Relaxed structures: P63/mmc Nb2AlC(0001) on Pm-3m NiAl(110)

11 cells of Nb2AlC(0001) on 8 of NiAl(110), with [5-4-10] along [1-10]; the film is strained by +3.8% and −2.6% in the plane and −0.4% along its normal. The learned potential PET-MAD placed the film on the substrate, for up to three pairs of terminations. DFT then relaxed up to 6 Å on each side of the interface, with the rest of the substrate held and the rest of the film rigid, and the same atoms of each slab alone.

The interface (70 Al, 22 C, 44 Nb and 48 Ni atoms), relaxed in r2SCAN+rVV10:
184
Lattice="0 8.0815 0 -11.429 0 0 0 0 38.4" pbc="T T F"
Al -10.001 0.004 7.175
Al -7.144 0.004 7.175
Al -4.286 0.004 7.175
Al -1.429 0.004 7.175
Al -10.001 4.044 7.175
Al -7.144 4.044 7.175
Al -4.286 4.044 7.175
Al -1.429 4.044 7.175
Ni -8.572 2.023 7.313
Ni -5.715 2.023 7.313
Ni -2.857 2.023 7.313
Ni 0 2.023 7.313
Ni -8.572 6.063 7.313
Ni -5.715 6.063 7.313
Ni -2.857 6.063 7.313
Ni 0 6.063 7.313
Al -10.001 2.02 9.236
Al -7.144 2.02 9.236
Al -4.287 2.02 9.236
Al -1.429 2.02 9.236
Al -10.001 6.061 9.236
Al -7.144 6.061 9.236
Al -4.287 6.061 9.236
Al -1.429 6.061 9.236
Ni -8.573 0 9.29
Ni -5.715 0 9.29
Ni -2.858 0 9.29
Ni -0.001 0 9.29
Ni -8.573 4.04 9.29
Ni -5.715 4.04 9.29
Ni -2.858 4.04 9.29
Ni -0.001 4.04 9.29
Al -10.001 0 11.267
Al -7.144 0 11.267
Al -4.286 0 11.267
Al -1.429 0 11.267
Ni -8.572 2.02 11.259
Ni -5.714 2.02 11.259
Ni -2.857 2.02 11.259
Ni 0 2.02 11.259
Al -10.001 4.041 11.267
Al -7.144 4.041 11.267
Al -4.286 4.041 11.267
Al -1.429 4.041 11.267
Ni -8.572 6.061 11.259
Ni -5.714 6.061 11.259
Ni -2.857 6.061 11.259
Ni 0 6.061 11.259
Ni -11.423 0.006 13.25
Ni -2.903 0.005 13.261
Al -9.957 2.027 13.267
Al -7.131 2.026 13.315
Al -4.312 2.024 13.298
Al -1.43 2.027 13.266
Ni -11.42 4.038 13.31
Ni -5.717 4.044 13.325
Ni -2.883 4.014 13.312
Ni -8.542 4.067 13.321
Al -9.994 6.055 13.269
Al -7.125 6.056 13.312
Al -4.297 6.054 13.311
Al -1.458 6.054 13.266
Ni -8.525 8.074 13.265
Ni -5.72 8.078 13.306
Al -1.491 0.014 15.201
Ni -11.366 2.01 15.215
Ni -0.039 6.072 15.227
Al -9.937 8.061 15.216
Ni -8.529 2.007 15.344
Ni -2.874 2.041 15.274
Al -10.004 4.02 15.341
Al -1.414 4.056 15.316
Ni -8.577 6.029 15.305
Ni -2.879 6.069 15.328
Al -4.299 0.011 15.36
Ni -5.708 2.014 15.372
Al -7.14 4.019 15.413
Al -4.281 4.068 15.398
Ni -5.714 6.067 15.38
Al -7.132 8.063 15.376
Ni -0.009 8.08 16.99
Al -1.278 2.004 17.174
Ni -2.83 0.182 17.332
Al -9.948 1.836 17.334
Al -10.195 6.041 17.263
Al -1.473 6.217 17.318
Ni -8.629 7.886 17.334
Al -7.106 2.007 17.417
Al -4.138 2.191 17.364
Ni -11.428 3.982 17.426
Ni -2.627 4.095 17.442
Al -7.276 5.927 17.378
Al -4.275 6.08 17.403
Ni -5.704 8.076 17.437
Ni -8.77 3.973 17.471
Ni -5.704 4.06 17.534
Nb -11.341 8.08 19.538
Nb -8.235 0.759 19.677
Nb -5.195 1.456 19.719
Nb -2.098 2.228 19.691
Nb -10.318 3 19.731
Nb -7.212 3.699 19.713
Nb -4.101 4.375 19.705
Nb -0.972 5.099 19.727
Nb -9.2 5.868 19.724
Nb -6.107 6.607 19.731
Nb -3.07 7.306 19.682
C -0.286 1.722 20.841
C -6.525 0.253 20.942
C -3.417 0.971 20.905
C -8.589 2.464 20.931
C -5.478 3.185 20.948
C -2.357 3.929 20.95
C -10.643 4.702 20.939
C -1.303 6.874 20.876
C -9.635 7.621 20.876
C -7.512 5.413 20.971
C -4.415 6.118 20.966
Nb -1.641 0.514 22.122
Nb -9.986 1.252 22.143
Nb -11.002 6.418 22.138
Nb -6.858 1.986 22.188
Nb -3.733 2.707 22.178
Nb -0.619 3.439 22.166
Nb -8.925 4.188 22.189
Nb -5.803 4.918 22.195
Nb -2.682 5.658 22.176
Nb -7.898 7.142 22.166
Nb -4.765 7.862 22.182
Al -11.339 0.076 24.401
Al -8.222 0.811 24.401
Al -5.105 1.545 24.401
Al -1.988 2.28 24.401
Al -10.3 3.015 24.401
Al -7.183 3.749 24.401
Al -4.066 4.484 24.401
Al -0.949 5.219 24.401
Al -9.261 5.953 24.401
Al -6.144 6.688 24.401
Al -3.027 7.423 24.401
Nb -1.648 0.549 26.625
Nb -9.96 1.284 26.625
Nb -6.843 2.018 26.625
Nb -3.726 2.753 26.625
Nb -0.609 3.488 26.625
Nb -8.921 4.222 26.625
Nb -5.804 4.957 26.625
Nb -2.687 5.692 26.625
Nb -10.999 6.426 26.625
Nb -7.882 7.161 26.625
Nb -4.765 7.896 26.625
C -6.497 0.293 27.87
C -3.38 1.028 27.87
C -0.263 1.763 27.87
C -8.575 2.497 27.87
C -5.458 3.232 27.87
C -2.341 3.967 27.87
C -10.653 4.701 27.87
C -7.536 5.436 27.87
C -4.419 6.171 27.87
C -1.302 6.905 27.87
C -9.614 7.64 27.87
Nb -11.349 0.033 29.1
Nb -8.232 0.768 29.1
Nb -5.115 1.503 29.1
Nb -1.998 2.237 29.1
Nb -10.31 2.972 29.1
Nb -7.193 3.707 29.1
Nb -4.076 4.441 29.1
Nb -0.959 5.176 29.1
Nb -9.271 5.911 29.1
Nb -6.154 6.645 29.1
Nb -3.037 7.38 29.1
Al -1.647 0.498 31.307
Al -9.959 1.233 31.307
Al -6.842 1.968 31.307
Al -3.725 2.702 31.307
Al -0.608 3.437 31.307
Al -8.92 4.172 31.307
Al -5.803 4.906 31.307
Al -2.686 5.641 31.307
Al -10.998 6.376 31.307
Al -7.881 7.11 31.307
Al -4.764 7.845 31.307

The strained slab of P63/mmc Nb2AlC(0001) alone (22 Al, 22 C and 44 Nb atoms), relaxed in r2SCAN+rVV10:
88
Lattice="0 8.0815 0 -11.429 0 0 0 0 25.6" pbc="T T F"
Nb -8.241 0.715 7.002
Nb -5.124 1.45 7.002
Nb -2.007 2.184 7.002
Nb -10.319 2.919 7.002
Nb -7.202 3.654 7.002
Nb -4.085 4.388 7.002
Nb -0.968 5.123 7.002
Nb -9.28 5.858 7.002
Nb -6.163 6.592 7.002
Nb -3.046 7.327 7.002
Nb -11.358 8.062 7.002
C -6.501 0.23 8.171
C -3.384 0.965 8.171
C -0.267 1.699 8.171
C -8.579 2.434 8.171
C -5.462 3.169 8.171
C -2.345 3.903 8.171
C -10.657 4.638 8.171
C -7.54 5.373 8.171
C -4.423 6.107 8.171
C -1.306 6.842 8.171
C -9.618 7.577 8.171
Nb -1.642 0.478 9.427
Nb -9.954 1.212 9.427
Nb -6.837 1.947 9.427
Nb -3.72 2.682 9.427
Nb -0.603 3.416 9.427
Nb -8.915 4.151 9.427
Nb -5.798 4.886 9.427
Nb -2.681 5.62 9.427
Nb -10.993 6.355 9.427
Nb -7.876 7.09 9.427
Nb -4.759 7.824 9.427
Al -11.333 0.041 11.665
Al -8.216 0.775 11.665
Al -5.099 1.51 11.665
Al -1.982 2.245 11.665
Al -10.294 2.979 11.665
Al -7.177 3.714 11.665
Al -4.06 4.449 11.665
Al -0.943 5.184 11.665
Al -9.255 5.918 11.665
Al -6.138 6.653 11.665
Al -3.021 7.388 11.665
Nb -1.642 0.514 13.889
Nb -9.954 1.248 13.889
Nb -6.837 1.983 13.889
Nb -3.72 2.718 13.889
Nb -0.603 3.453 13.889
Nb -8.915 4.187 13.889
Nb -5.798 4.922 13.889
Nb -2.681 5.657 13.889
Nb -10.993 6.391 13.889
Nb -7.876 7.126 13.889
Nb -4.759 7.861 13.889
C -6.492 0.258 15.133
C -3.375 0.993 15.133
C -0.258 1.728 15.133
C -8.57 2.462 15.133
C -5.453 3.197 15.133
C -2.336 3.932 15.133
C -10.648 4.666 15.133
C -7.531 5.401 15.133
C -4.414 6.136 15.133
C -1.297 6.87 15.133
C -9.609 7.605 15.133
Nb -8.226 0.733 16.363
Nb -5.109 1.467 16.363
Nb -1.992 2.202 16.363
Nb -10.304 2.937 16.363
Nb -7.187 3.671 16.363
Nb -4.07 4.406 16.363
Nb -0.953 5.141 16.363
Nb -9.265 5.875 16.363
Nb -6.148 6.61 16.363
Nb -3.031 7.345 16.363
Nb -11.343 8.079 16.363
Al -1.641 0.463 18.571
Al -9.953 1.198 18.571
Al -6.836 1.932 18.571
Al -3.719 2.667 18.571
Al -0.602 3.402 18.571
Al -8.914 4.136 18.571
Al -5.797 4.871 18.571
Al -2.68 5.606 18.571
Al -10.992 6.34 18.571
Al -7.875 7.075 18.571
Al -4.758 7.81 18.571

The interface (70 Al, 22 C, 44 Nb and 48 Ni atoms), relaxed in r2SCAN+rVV10:
184
Lattice="0 8.0815 0 -11.429 0 0 0 0 38.4" pbc="T T F"
Al -10.001 0.004 7.273
Al -7.144 0.004 7.273
Al -4.286 0.004 7.273
Al -1.429 0.004 7.273
Al -10.001 4.044 7.273
Al -7.144 4.044 7.273
Al -4.286 4.044 7.273
Al -1.429 4.044 7.273
Ni -8.572 2.023 7.411
Ni -5.715 2.023 7.411
Ni -2.857 2.023 7.411
Ni 0 2.023 7.411
Ni -8.572 6.063 7.411
Ni -5.715 6.063 7.411
Ni -2.857 6.063 7.411
Ni 0 6.063 7.411
Al -10.001 2.02 9.333
Al -7.144 2.02 9.333
Al -4.287 2.02 9.333
Al -1.429 2.02 9.333
Al -10.001 6.061 9.333
Al -7.144 6.061 9.333
Al -4.287 6.061 9.333
Al -1.429 6.061 9.333
Ni -8.573 0 9.388
Ni -5.715 0 9.388
Ni -2.858 0 9.388
Ni -0.001 0 9.388
Ni -8.573 4.04 9.388
Ni -5.715 4.04 9.388
Ni -2.858 4.04 9.388
Ni -0.001 4.04 9.388
Al -10.001 0 11.365
Al -7.144 0 11.365
Al -4.286 0 11.365
Al -1.429 0 11.365
Ni -8.572 2.02 11.356
Ni -5.714 2.02 11.356
Ni -2.857 2.02 11.356
Ni 0 2.02 11.356
Al -10.001 4.041 11.365
Al -7.144 4.041 11.365
Al -4.286 4.041 11.365
Al -1.429 4.041 11.365
Ni -8.572 6.061 11.356
Ni -5.714 6.061 11.356
Ni -2.857 6.061 11.356
Ni 0 6.061 11.356
Ni -8.593 0 13.374
Ni -5.701 0.002 13.408
Ni -2.835 0.009 13.442
Ni -0.01 0.001 13.41
Al -10.018 2.022 13.394
Al -7.152 2.018 13.375
Al -4.279 2.016 13.368
Al -1.411 2.019 13.389
Ni -11.418 4.048 13.392
Ni -8.604 4.041 13.403
Ni -5.729 4.046 13.362
Ni -2.829 4.051 13.351
Al -10.009 6.065 13.38
Al -7.153 6.068 13.381
Al -4.272 6.077 13.368
Al -1.419 6.075 13.374
Al -4.271 4.046 15.315
Al -7.138 0.008 15.395
Ni -8.58 1.994 15.38
Ni -5.71 2.025 15.375
Ni -2.853 2.059 15.37
Al -1.387 4.044 15.411
Al -7.193 4.053 15.376
Ni -8.624 6.087 15.395
Ni -5.683 6.076 15.372
Ni -2.816 6.057 15.381
Ni -0.013 6.075 15.388
Al -10.028 0.014 15.453
Al -4.248 0.012 15.459
Al -1.437 0.012 15.509
Ni -0.004 2.018 15.464
Al -10.002 4.046 15.48
Ni -5.695 4.06 17.224
Ni -2.876 4.053 17.291
Al -7.084 6.085 17.31
Ni -8.53 0.013 17.433
Al -1.538 2.031 17.406
Al -9.935 2.059 17.41
Al -7.121 2.076 17.385
Al -4.352 2.061 17.415
Al -4.26 5.995 17.376
Al -1.41 6.041 17.424
Al -9.997 6.096 17.412
Ni -5.696 8.066 17.445
Ni -0.032 3.989 17.576
Ni -8.498 4.112 17.582
Ni -0.004 0.099 17.659
Ni -2.938 8.076 17.79
Al -7.049 0.328 19.509
Al -5.335 3.921 19.557
Al -2.332 4.477 19.622
Al -9.854 8.024 19.598
Al -3.162 1.612 19.724
Al -0.187 2.326 19.703
Al -8.583 2.925 19.713
Al -10.876 5.077 19.721
Al -8.038 5.618 19.669
Al -4.538 7.26 19.657
Al -1.37 7.487 19.689
Nb -5.185 1.963 21.801
Nb -0.008 0.507 21.918
Nb -8.338 1.207 21.876
Nb -2.041 2.731 21.912
Nb -10.385 3.438 21.933
Nb -7.272 4.162 21.887
Nb -4.145 4.953 21.857
Nb -1.06 5.66 21.91
Nb -9.405 6.37 21.905
Nb -6.269 7.101 21.854
Nb -3.107 7.885 21.923
C -4.88 0.25 23.093
C -10.054 1.703 23.147
C -6.935 2.423 23.079
C -3.833 3.186 23.064
C -9.007 4.648 23.138
C -5.895 5.38 23.096
C -2.792 6.133 23.134
C -7.99 7.572 23.116
C -1.739 0.999 23.155
C -0.693 3.932 23.155
C -11.112 6.854 23.155
Nb -6.601 0.716 24.342
Nb -5.56 3.648 24.331
Nb -3.502 1.466 24.356
Nb -0.368 2.189 24.392
Nb -8.664 2.912 24.366
Nb -2.46 4.394 24.366
Nb -10.753 5.129 24.39
Nb -7.634 5.855 24.361
Nb -4.539 6.6 24.35
Nb -1.416 7.333 24.386
Nb -9.714 8.061 24.382
Al -0.034 0.425 26.598
Al -8.346 1.16 26.598
Al -5.229 1.894 26.598
Al -2.112 2.629 26.598
Al -10.424 3.364 26.598
Al -7.307 4.098 26.598
Al -4.19 4.833 26.598
Al -1.073 5.568 26.598
Al -9.385 6.303 26.598
Al -6.268 7.037 26.598
Al -3.151 7.772 26.598
Nb -6.604 0.695 28.829
Nb -3.487 1.429 28.829
Nb -0.37 2.164 28.829
Nb -8.682 2.898 28.829
Nb -5.566 3.633 28.829
Nb -2.448 4.368 28.829
Nb -10.761 5.103 28.829
Nb -7.644 5.837 28.829
Nb -4.526 6.572 28.829
Nb -1.409 7.307 28.829
Nb -9.722 8.041 28.829
C -4.87 0.221 30.066
C -1.753 0.956 30.066
C -10.065 1.69 30.066
C -6.948 2.425 30.066
C -3.831 3.16 30.066
C -0.714 3.895 30.066
C -9.026 4.629 30.066
C -5.909 5.364 30.066
C -2.792 6.099 30.066
C -11.104 6.833 30.066
C -7.987 7.568 30.066
Nb -0.018 0.482 31.235
Nb -8.329 1.216 31.235
Nb -5.213 1.951 31.235
Nb -2.095 2.686 31.235
Nb -10.408 3.421 31.235
Nb -7.29 4.155 31.235
Nb -4.173 4.89 31.235
Nb -1.056 5.625 31.235
Nb -9.368 6.359 31.235
Nb -6.252 7.094 31.235
Nb -3.135 7.829 31.235

The strained slab of P63/mmc Nb2AlC(0001) alone (22 Al, 22 C and 44 Nb atoms), relaxed in r2SCAN+rVV10:
88
Lattice="0 8.0815 0 -11.429 0 0 0 0 25.6" pbc="T T F"
Al -9.69 0.079 7.016
Al -6.573 0.814 7.016
Al -3.456 1.549 7.016
Al -0.339 2.284 7.016
Al -8.651 3.018 7.016
Al -5.534 3.753 7.016
Al -2.417 4.488 7.016
Al -10.729 5.223 7.016
Al -7.612 5.957 7.016
Al -4.495 6.692 7.016
Al -1.378 7.426 7.016
Nb -11.42 0.545 9.227
Nb -8.303 1.28 9.227
Nb -5.186 2.015 9.227
Nb -2.069 2.749 9.227
Nb -10.381 3.484 9.227
Nb -7.264 4.219 9.227
Nb -4.147 4.954 9.227
Nb -1.03 5.688 9.227
Nb -9.342 6.423 9.227
Nb -6.225 7.157 9.227
Nb -3.108 7.892 9.227
C -4.853 0.272 10.47
C -1.736 1.007 10.47
C -10.048 1.742 10.47
C -6.931 2.476 10.47
C -3.814 3.211 10.47
C -0.697 3.946 10.47
C -9.009 4.68 10.47
C -5.892 5.415 10.47
C -2.775 6.15 10.47
C -11.087 6.884 10.47
C -7.97 7.619 10.47
Nb -9.713 0.008 11.714
Nb -6.596 0.742 11.714
Nb -3.479 1.477 11.714
Nb -0.362 2.212 11.714
Nb -8.674 2.946 11.714
Nb -5.557 3.681 11.714
Nb -2.44 4.416 11.714
Nb -10.752 5.15 11.714
Nb -7.635 5.885 11.714
Nb -4.518 6.62 11.714
Nb -1.401 7.354 11.714
Al -0.019 0.465 13.936
Al -8.331 1.2 13.936
Al -5.214 1.935 13.936
Al -2.097 2.67 13.936
Al -10.409 3.404 13.936
Al -7.292 4.139 13.936
Al -4.175 4.873 13.936
Al -1.058 5.608 13.936
Al -9.37 6.343 13.936
Al -6.253 7.078 13.936
Al -3.136 7.812 13.936
Nb -9.706 0 16.168
Nb -6.589 0.735 16.168
Nb -3.472 1.47 16.168
Nb -0.355 2.204 16.168
Nb -8.667 2.939 16.168
Nb -5.55 3.674 16.168
Nb -2.433 4.408 16.168
Nb -10.745 5.143 16.168
Nb -7.628 5.878 16.168
Nb -4.511 6.612 16.168
Nb -1.394 7.347 16.168
C -4.854 0.262 17.404
C -1.737 0.996 17.404
C -10.049 1.731 17.404
C -6.932 2.466 17.404
C -3.815 3.2 17.404
C -0.698 3.935 17.404
C -9.01 4.67 17.404
C -5.893 5.404 17.404
C -2.776 6.139 17.404
C -11.088 6.874 17.404
C -7.971 7.608 17.404
Nb -0.002 0.522 18.573
Nb -8.314 1.257 18.573
Nb -5.197 1.992 18.573
Nb -2.08 2.726 18.573
Nb -10.392 3.461 18.573
Nb -7.275 4.196 18.573
Nb -4.158 4.93 18.573
Nb -1.041 5.665 18.573
Nb -9.353 6.4 18.573
Nb -6.236 7.134 18.573
Nb -3.119 7.869 18.573
